Relaxed point defects in PrMnGe (P4/nmm)

Each is one defect in a periodic cell, named by the atoms that it adds and removes. Nearby atoms may have rearranged, and its site needn't be the most stable one. Unless it was free, the lattice is the bulk crystal's, which may come from another functional.

One Mn vacancy (Ge16Mn15Pr16, net moment 7.2 μB), relaxed in r2SCAN:
47
Lattice="0 -8.4054 7.5094 -8.4054 0 7.5094 -16.8108 -16.8108 15.0187" pbc="T T T"
Pr -3.171 -3.172 4.884
Ge -5.253 -5.273 5.896
Mn -5.253 -7.355 7.509
Mn -1.09 -7.355 7.499
Mn -7.355 -5.254 7.509
Mn -3.152 -5.254 7.509
Mn -5.253 -3.192 7.52
Mn -7.408 -1.104 7.509
Ge -7.335 -7.355 9.122
Ge -3.172 -7.355 9.122
Ge -7.362 -3.167 9.131
Pr -9.436 -9.437 10.135
Pr -5.253 -9.436 10.129
Pr -9.436 -5.272 10.135
Pr -7.336 -11.578 12.393
Pr -11.576 -11.537 12.393
Pr -11.577 -7.355 12.399
Pr -7.272 -7.355 12.596
Ge -9.441 -13.652 13.398
Ge -9.471 -9.463 13.398
Ge -13.659 -9.436 13.406
Ge -13.659 -13.58 13.474
Mn -9.417 -15.76 15.008
Mn -15.814 -13.605 15.019
Mn -11.504 -13.605 15.019
Mn -9.456 -11.557 15.019
Mn -13.659 -11.518 15.029
Mn -15.76 -9.456 15.019
Mn -11.558 -9.456 15.019
Ge -15.839 -15.76 16.563
Ge -11.479 -15.76 16.563
Ge -15.767 -11.543 16.64
Ge -11.55 -11.543 16.64
Pr -13.659 -17.778 17.442
Pr -13.659 -13.742 17.442
Pr -17.882 -17.843 17.644
Pr -17.882 -13.678 17.644
Pr -15.741 -19.943 19.903
Pr -15.74 -15.76 19.909
Pr -20.046 -15.76 20.105
Ge -17.876 -22.057 20.907
Ge -17.847 -17.869 20.907
Ge -22.064 -17.94 20.984
Mn -17.861 -19.963 22.528
Mn -19.909 -17.915 22.528
Ge -19.956 -19.978 24.149
Pr -22.064 -22.084 25.147
